Relaxed structures: amorphous Al69Li24Si7 oxide

A learned potential made each cell by melting and quenching, and DFT then relaxed it at 0 K.

A cell of the glass, with its volume free (Al30Li10O56Si3), relaxed in r2SCAN+rVV10:
99
Lattice="10.2548 0 0 0 10.2548 0 0 0 10.2548" pbc="T T T"
O 8.974 3.6 0.054
O 5.97 4.48 0.149
Li 9.204 7.86 0.123
O 5.252 7.196 0.342
Li 1.569 9.388 0.431
Al 6.237 8.616 0.505
Si 4.277 0.629 0.613
O 9.019 0.678 0.558
Al 9.889 2.177 0.583
O 2.945 3.789 0.8
O 2.355 6.329 0.884
O 2.761 0.698 1.147
O 5.239 1.805 1.107
Al 3.638 7.808 1.146
Al 2.11 2.324 1.341
O 4.839 9.459 1.335
O 7.694 8.339 1.409
Al 5.785 3.45 1.526
O 9.623 6.53 1.536
Li 8.608 4.216 1.954
Al 3.183 5.126 2.046
O 2.073 8.478 2.047
Li 8.384 10.067 2.044
Al 1.055 6.802 2.141
O 0.405 2.299 2.158
Al 8.253 7.104 2.55
O 7.225 3.153 2.551
O 3.987 6.747 2.581
O 4.595 4.2 2.718
O 1.603 5.194 2.998
Li 5.25 0.156 3.192
O 2.692 2.407 3.165
O 6.763 6.279 3.215
O 7.42 0.34 3.506
Al 1.127 1.885 3.707
O 9.034 5.166 3.706
Al 1.679 8.902 3.694
Al 5.192 6.846 3.792
O 0.627 7.497 3.799
Al 7.034 2.015 3.868
Al 4.131 3.063 3.995
O 8.457 8.048 4.071
O 0.981 0.21 4.171
O 5.321 1.81 4.189
Al 0.433 4.782 4.254
O 5.516 8.657 4.278
Al 7.463 5.26 4.496
Al 7.203 9.22 4.56
O 0.398 3.076 4.777
O 6.226 4.275 5.121
O 2.696 8.983 5.126
Al 9.71 7.234 5.156
O 4.453 6.655 5.358
O 7.931 2.37 5.48
O 3.548 3.721 5.552
Al 4.259 8.366 5.633
O 0.295 5.694 5.758
Al 1.622 0.008 5.991
O 7.939 6.283 5.951
O 2.794 1.298 6.092
Al 9.612 2.52 6.087
O 7.443 9.559 6.243
O 10.159 8.551 6.274
Al 6.539 3.146 6.377
O 10.221 0.92 6.456
Li 3.656 5.475 6.493
Si 3.608 2.547 6.688
Al 9.049 9.873 6.742
O 5.192 2.289 7.065
O 4.608 8.954 7.2
O 9.835 3.615 7.446
Si 7.641 5.854 7.51
O 7.288 4.214 7.65
Al 0.365 5.426 7.551
O 1.515 6.923 7.627
Li 6.383 8.585 7.713
O 1.824 9.734 7.763
O 2.82 2.999 8.017
Al 0.564 8.412 8.066
O 6.398 6.569 8.233
Li 5.816 0.987 8.331
Li 1.554 1.544 8.341
O 9.052 6.055 8.296
O 7.913 1.681 8.373
Al 3.472 9.404 8.411
O 9.282 9.444 8.429
Al 8.503 3.311 8.649
O 3.656 5.519 8.917
O 1.128 5.05 9.149
O 4.194 0.519 9.248
Al 8.216 0.243 9.35
Al 2.57 4.067 9.352
Al 2.088 6.72 9.356
O 6.716 9.601 9.406
Al 5.324 5.814 9.511
O 3.124 8.281 9.698
O 0.651 7.895 9.761
O 1.164 2.248 9.998
Li 9.812 5.39 10.159

A cell of the glass, with its volume free (Al31Li11O58Si3), relaxed in r2SCAN+rVV10:
103
Lattice="10.6005 0 0 0 10.6005 0 0 0 10.6005" pbc="T T T"
Al 6.657 5.852 0.043
O 1.767 9.486 0.014
Li 8.833 3.647 0.248
O 2.37 5.868 0.151
O 8.316 9.613 0.226
O 10.424 0.814 0.548
Al 0.69 6.131 0.548
O 5.012 6.139 0.61
Si 6.969 8.802 0.558
O 7.992 1.847 0.762
O 10.591 4.541 0.804
O 3.883 0.672 0.888
Li 6.125 2.591 0.85
O 7.756 5.044 1.067
Li 3.828 4.617 1.173
O 3.595 8.812 1.524
Al 1.807 8.723 1.73
O 0.714 7.303 1.878
O 6.575 8.582 2.115
Al 0.396 0.953 2.154
Li 4.864 7.483 2.206
Al 10.472 3.923 2.418
Al 3.486 10.535 2.423
Al 8.241 1.635 2.531
O 1.014 2.592 2.482
O 1.614 10.349 2.488
O 6.288 3.336 2.619
Al 7.551 4.532 2.7
O 8.887 3.342 2.878
O 3.611 3.959 2.875
O 9.659 0.724 3.208
O 7.083 0.625 3.313
O 3.289 1.381 3.465
Al 2.422 2.866 3.482
Al 6.377 9.674 3.494
O 0.323 5.138 3.568
Al 0.803 6.917 3.701
O 2.045 8.272 3.714
O 4.649 9.988 3.739
Al 5.02 3.444 3.757
O 7.432 5.707 3.996
O 4.703 7.061 4.073
Li 0.632 9.746 4.109
O 10.031 7.485 4.645
Li 8.493 0.314 4.731
Al 4.192 0.723 4.812
Al 5.966 6.16 4.842
Al 3.182 7.454 4.809
Li 9.174 5.68 4.854
O 5.223 2.105 5.035
O 1.987 6.194 5.036
O 2.099 3.297 5.115
O 6.953 9.145 5.071
O 5.3 4.568 5.157
Al 1.113 4.698 5.178
O 0.5 9.683 6.016
O 3.184 0.393 6.127
O 10.265 4.482 6.114
Al 10.097 8.177 6.222
Al 5.479 3.26 6.314
O 8.939 0.877 6.44
O 6.114 7.012 6.465
O 3.338 8.216 6.473
Si 6.986 8.458 6.515
Li 2.567 2.207 6.734
Al 2.266 9.692 6.746
O 7.109 3.227 6.971
O 8.513 8.407 7.021
Al 10.522 0.441 7.217
O 0.756 1.983 7.205
O 0.416 7.238 7.384
Al 10.562 3.458 7.508
Al 8.084 1.781 7.616
O 4.347 3.231 7.586
Al 4.572 7.634 7.692
O 5.909 9.078 7.657
Al 7.861 4.399 8.116
O 8.838 5.813 8.134
O 1.45 10.118 8.207
Si 10.421 6.115 8.389
O 9.041 3.091 8.477
O 4.313 5.964 8.496
O 0.666 4.722 8.561
O 7.186 0.895 8.827
O 9.847 0.342 8.889
Al 4.804 4.262 8.888
Al 5.832 10.421 8.871
O 4.191 0.389 9.052
Li 1.33 8.366 9.08
O 6.536 4.709 9.225
O 3.749 8.218 9.275
Li 8.879 8.106 9.545
Al 0.944 0.354 9.776
O 10.51 6.965 9.808
O 1.894 1.872 9.867
Al 3.593 1.74 10.091
Li 1.269 3.651 10.118
Al 3.754 6.635 10.085
Al 8.795 0.624 10.326
O 4.406 3.3 10.32
O 7.23 7.445 10.29
O 5.718 9.576 10.433
Al 3.751 9.662 10.456

A cell of the glass, with its volume free (Al31Li11O58Si3), relaxed in r2SCAN+rVV10:
103
Lattice="10.553 0 0 0 10.553 0 0 0 10.553" pbc="T T T"
O 2.264 0.275 0.001
O 7.495 7.332 0.099
O 1.518 5.264 0.151
Al 10.32 5.641 0.152
O 5.635 9.315 0.248
Si 7.179 8.945 0.43
O 4.385 5.853 0.539
O 9.448 4.273 0.806
Al 6.307 2.707 1.091
Al 0.715 8.269 1.125
O 6.75 4.467 1.199
Al 2.779 5.879 1.227
O 10.044 7.03 1.231
O 10.316 1.641 1.303
O 2.797 2.1 1.354
Al 1.356 0.846 1.597
Al 8.334 7.184 1.677
Li 4.693 9.888 1.732
O 2.175 7.447 1.767
O 7.754 2.275 1.939
Al 5.211 5.117 1.947
O 7.721 8.825 2.009
O 0.792 9.69 2.079
Al 8.292 4.179 2.182
O 5.001 3.299 2.268
Si 3.804 2.258 2.636
Al 9.193 1.636 2.744
O 3.311 5.1 2.701
O 8.262 5.88 2.83
O 4.622 0.913 2.919
O 5.728 6.275 3.243
O 3.983 9.104 3.324
O 1.331 0.983 3.423
Al 2.57 8.157 3.359
O 9.241 0.163 3.634
O 9.261 3.291 3.555
Li 7.782 9.541 3.86
Al 0.315 10.058 3.903
O 2.995 2.703 3.984
Al 2.998 4.412 4.292
Al 7.271 6.373 4.285
O 1.034 8.334 4.291
Al 4.51 10.423 4.337
O 3.104 7.008 4.613
Al 4.696 6.371 4.672
O 8.223 7.79 4.814
O 1.559 5.07 5.008
Al 1.858 1.445 5.063
O 7.339 4.778 5.068
O 6.076 10.344 5.125
Al 8.608 3.517 5.186
O 4.508 4.682 5.203
Al 1.46 6.898 5.406
O 3.258 0.406 5.499
O 0.599 0.119 5.608
O 7.385 2.378 5.609
O 5.916 6.931 5.743
Al 5.98 3.727 5.954
O 10.41 6.375 6.184
Li 6.008 8.799 6.198
Al 6.378 1.116 6.267
Al 8.999 7.468 6.33
O 5.061 2.286 6.426
O 1.654 2.644 6.354
Al 0.825 4.217 6.372
O 9.691 3.756 6.524
O 4.36 9.06 7.023
O 2.057 7.363 7.107
Al 0.156 10.063 7.183
Al 3.402 10.489 7.197
Li 3.522 2.642 7.439
Al 6.246 6.2 7.367
O 10.024 8.46 7.392
O 7.853 6.857 7.522
O 6.349 4.451 7.577
Li 10.396 2.285 7.692
O 6.811 0.604 7.886
O 1.397 5.023 7.859
Li 8.671 4.975 7.891
Al 0.538 6.714 7.858
Al 3.617 7.755 7.878
O 9.717 0.621 8.011
O 1.783 10.052 7.971
O 4.843 6.609 8.336
O 3.853 0.924 8.536
Li 6.436 2.601 8.671
Al 8.246 0.613 8.898
O 9.962 6.187 9.107
Li 8.691 7.729 9.08
Li 5.485 0.095 9.284
O 3.269 3.398 9.344
Al 1.694 4.091 9.313
Li 4.608 4.946 9.344
O 0.381 2.988 9.416
O 3.255 8.485 9.464
Si 2.041 9.552 9.537
O 8.185 2.189 9.724
O 0.754 8.699 10.002
O 8.132 9.785 9.983
Al 3.569 1.788 10.084
Li 4.901 7.548 10.23
O 5.33 1.879 10.482
Al 9.661 2.665 10.539

A cell of the glass, with its volume free (Al30Li10O56Si3), relaxed in r2SCAN+rVV10:
99
Lattice="10.3104 0 0 0 10.3104 0 0 0 10.3104" pbc="T T T"
O 5.268 6.726 0.172
O 5.007 9.472 0.189
O 2.174 2.914 0.306
O 0.148 0.695 0.382
O 2.714 7.607 0.441
Al 3.709 6.104 0.514
Al 6.136 8.13 0.708
Li 3.919 3.285 1.025
O 8.012 5.043 1.038
O 0.43 5.869 0.97
Al 1.063 7.5 1.024
Al 1.553 1.466 1.078
O 5.789 2.197 1.086
Al 7.341 3.391 1.104
Li 1.576 4.403 1.42
O 8.733 2.269 1.555
O 2.791 0.386 1.678
Li 8.419 9.05 1.657
O 3.349 5.115 1.864
Al 9.337 5.594 1.948
O 6.618 8.522 2.332
O 1.053 2.333 2.625
O 1.26 7.96 2.712
O 6.647 3.606 2.812
Al 5.503 2.208 2.928
Al 9.67 2.793 2.937
O 5.114 0.458 2.998
O 3.853 2.909 3
Si 3.54 10.263 3.02
O 9.078 6.905 3.089
O 9.536 9.712 3.248
O 9.706 4.504 3.299
Li 7.128 6.944 3.294
O 3.838 8.69 3.297
Al 3.474 4.697 3.575
Al 2.383 2.284 3.807
Al 10.205 8.174 3.827
Al 5.865 9.142 3.881
O 2.39 6.037 4.217
Al 2.557 7.799 4.202
Si 8.906 0.371 4.35
O 2.681 0.638 4.25
O 9.083 1.957 4.311
O 7.33 0.03 4.414
Al 6.451 4.11 4.477
O 4.944 5.111 4.479
Al 9.156 5.772 4.665
O 2.324 3.672 4.805
O 6.258 7.628 4.785
O 5.93 2.442 4.879
O 7.57 5.25 5.069
O 1.193 8.536 5.148
O 9.263 7.599 5.368
O 5.177 9.925 5.425
Al 5.128 6.536 5.537
Al 6.289 0.907 5.616
Al 1.738 5.113 5.596
O 3.746 7.714 5.717
O 9.606 0.154 5.859
O 0.019 5.191 5.873
Li 1.981 10.205 5.898
Li 7.515 7.676 6.24
Al 10.035 8.777 6.488
Al 4.512 8.993 6.82
Al 9.011 1.53 6.995
O 8.77 3.228 6.989
Li 2.113 7.76 7.031
O 3.422 0.069 7.103
O 7.29 0.93 7.087
O 2.368 5.718 7.052
O 5.314 5.976 7.207
Al 9.679 4.663 7.461
O 6.03 8.802 7.733
O 0.938 9.09 7.682
O 8.682 8.688 7.759
O 2.499 2.419 7.947
Li 7.151 3.15 8.028
Al 3.752 6.123 7.983
Si 3.283 1.082 8.333
O 8.874 5.997 8.345
O 3.63 7.921 8.29
Al 7.353 9.787 8.26
O 9.627 0.901 8.502
O 0.434 4.163 8.733
Li 6.271 6.923 8.669
O 4.725 1.412 8.981
Al 2.061 3.733 9.039
Al 8.998 7.548 9.141
Al 0.549 9.972 9.185
O 2.43 0.055 9.437
O 3.319 5.079 9.395
O 7.88 2.998 9.697
Li 9.074 4.633 9.799
Al 3.479 8.873 9.778
O 7.389 0.365 9.856
Al 8.869 1.538 10.119
O 7.615 7.988 10.097
O 0.044 8.359 10.1
Al 5.705 0.824 10.287

A cell of the glass, with its volume free (Al29Li11O55Si3), relaxed in r2SCAN+rVV10:
98
Lattice="10.2593 0 0 0 10.2593 0 0 0 10.2593" pbc="T T T"
O 1.896 1.911 0.048
O 4.819 0.748 0.166
O 1.749 4.674 0.157
Li 8.057 6.602 0.322
O 7.019 4.982 0.428
O 0.689 9.159 0.375
Al 5.315 4.869 0.726
Si 0.312 5.229 0.74
Al 0.715 0.709 0.831
O 5.465 8.021 0.939
O 9.337 1.163 0.981
Al 2.661 3.312 1.038
O 4.487 3.29 0.98
Al 7.137 8.788 1.059
Al 5.545 1.686 1.424
O 9.666 4.044 1.366
Al 1.543 7.819 1.361
Al 7.92 4.017 1.526
O 7.102 2.484 1.633
O 0.69 6.318 1.848
O 6.821 0.054 1.859
O 8.12 7.684 2.011
Al 8.224 1.079 2.295
O 5.156 5.631 2.414
O 1.259 0.884 2.52
Al 4.799 7.375 2.466
O 3.048 7.74 2.467
O 2.179 3.652 2.641
Li 0.698 2.696 3.049
O 4.858 1.239 3.061
O 0.624 8.42 3.09
Li 2.98 0.788 3.233
O 7.702 4.635 3.199
Al 9.051 8.136 3.394
Li 5.843 9.881 3.387
Li 1.025 5.214 3.534
O 8.961 9.977 3.55
O 5.694 8.13 3.709
Al 6.05 4.965 3.835
Al 0.638 10.099 3.784
O 8.433 2.017 3.899
Al 2.245 7.867 4.068
Li 3.151 3.787 4.155
O 5.092 3.549 4.283
Al 8.679 3.702 4.373
O 2.327 9.621 4.425
Si 4.922 1.971 4.523
O 0.128 3.753 4.68
O 1.263 6.652 4.951
O 8.88 7.545 5.03
O 3.596 7.177 5.147
Al 8.676 0.775 5.232
O 3.476 1.658 5.197
O 5.895 5.947 5.303
O 0.166 0.543 5.395
Al 5.251 7.7 5.353
O 6.148 1.442 5.509
O 7.619 4.015 5.676
O 4.707 9.535 5.746
O 2.581 4.369 5.847
Al 3.139 0.006 5.9
Al 2.533 6.104 6.046
Li 0.293 7.822 5.992
Al 0.98 3.74 6.243
O 7.945 9.736 6.224
Al 6.944 2.64 6.615
Al 8.105 7.875 6.573
Al 6.205 9.861 6.587
Al 6.735 5.188 6.66
O 6.326 8.043 6.739
O 8.486 1.866 6.827
Li 4.099 3.707 7.025
O 1.934 9.654 7.026
Al 0.621 0.524 7.104
O 1.17 2.232 7.332
O 5.942 3.811 7.447
O 0.038 4.618 7.426
O 7.926 6.183 7.425
O 2.489 6.483 7.726
O 9.731 7.835 7.77
O 3.64 1.141 8.037
O 6.147 0.497 8.102
Li 9.629 2.838 8.055
Al 9.556 6.032 8.072
Li 8.076 0.532 8.291
Li 2.421 8.337 8.274
O 9.93 0.226 8.518
Al 2.454 2.286 8.623
O 3.128 3.85 8.58
O 4.297 8.967 8.808
Si 4.724 0.286 8.907
Al 2.812 5.504 9.153
Al 9.679 8.937 9.299
O 4.497 5.876 9.785
O 9.749 5.992 9.812
O 8.021 8.71 9.801
Al 4.281 7.654 9.94
O 2.539 7.346 10.168

A cell of the glass, with its volume free (Al30Li10O56Si3), relaxed in r2SCAN+rVV10:
99
Lattice="10.2442 0 0 0 10.2442 0 0 0 10.2442" pbc="T T T"
Al 2.032 0.604 0.185
Al 6.439 6.463 0.312
O 1.897 2.285 0.47
O 3.737 0.079 0.609
O 6.558 0.816 0.597
Al 4.941 1.484 0.617
O 10.209 4.429 0.567
O 5.812 8.087 0.599
Al 7.93 1.916 0.713
Al 2.331 6.479 0.788
Al 9.673 6.041 0.944
O 0.706 7.149 0.897
O 2.689 4.775 1.118
Li 7.21 9.262 1.105
Al 9.629 9.754 1.23
Al 4.424 8.818 1.332
Al 1.308 3.645 1.399
O 1.193 9.842 1.442
O 9.349 1.233 1.484
O 6.364 5.374 1.66
O 3.301 7.557 1.858
O 4.769 2.236 2.169
O 7.918 3.022 2.183
Li 4.432 4.3 2.196
O 8.661 8.849 2.342
Al 7.695 4.733 2.551
O 9.119 5.778 2.602
Al 9.467 2.018 3.042
O 0.762 3.036 3.043
O 4.92 9.58 2.953
Al 1.522 9.984 3.203
Al 4.419 1.032 3.393
Li 6.227 2.85 3.397
O 1.654 5.936 3.523
Al 2.867 7.132 3.544
O 2.676 1.028 3.634
O 0.092 0.519 3.808
Al 0.003 6.053 3.958
O 4.962 4.444 4.065
O 6.905 7.509 4.093
Al 8.423 8.511 4.064
O 1.996 8.581 4.161
O 7.402 4.669 4.277
O 4.436 7.04 4.308
Al 5.449 8.474 4.265
Al 1.688 2.326 4.444
Al 5.942 5.859 4.574
O 5.256 1.748 4.732
O 8.819 2.258 4.68
O 9.862 7.615 4.745
O 8.124 9.904 5.08
Al 4.573 3.3 5.31
O 9.887 4.939 5.295
O 2.781 3.39 5.351
Al 8.509 3.832 5.35
Al 9.545 0.697 5.538
Al 1.08 8.277 5.748
Li 6.559 0.551 5.765
O 5.237 9.342 5.75
O 0.947 1.654 5.906
O 6.169 5.896 6.289
O 0.26 9.634 6.547
O 2.653 9.366 6.57
O 1.481 6.748 6.705
O 7.998 3.39 6.94
Al 0.179 5.452 6.907
O 5.074 3.26 6.973
Si 4.206 9.158 6.982
Al 1.73 0.575 7.146
Al 2.348 3.471 7.112
Li 6.555 4.433 7.297
O 9.072 1.023 7.445
O 4.3 7.56 7.423
O 2.916 1.849 7.623
O 0.756 3.985 7.607
Al 5.927 6.845 7.666
O 6.566 1.267 7.752
O 8.982 5.8 7.838
Al 4.777 1.756 7.942
Si 7.932 2.097 7.908
Al 2.876 6.488 7.883
O 3.181 4.789 7.979
O 7.244 7.935 8.119
O 4.604 10.152 8.165
Al 9.762 9.835 8.361
O 9.907 8.058 8.463
Si 8.598 7.157 8.614
Li 4.825 4.27 8.666
O 1.229 0.091 8.889
Li 6.577 9.857 8.919
O 5.878 5.761 9.044
Li 9.783 3.849 9.078
O 8.229 2.659 9.403
O 4.681 2.557 9.542
O 2.664 7.124 9.452
Li 1.141 8.154 9.584
Li 3.02 3.532 9.822
O 8.844 9.812 9.895
O 8.273 6.659 10.204
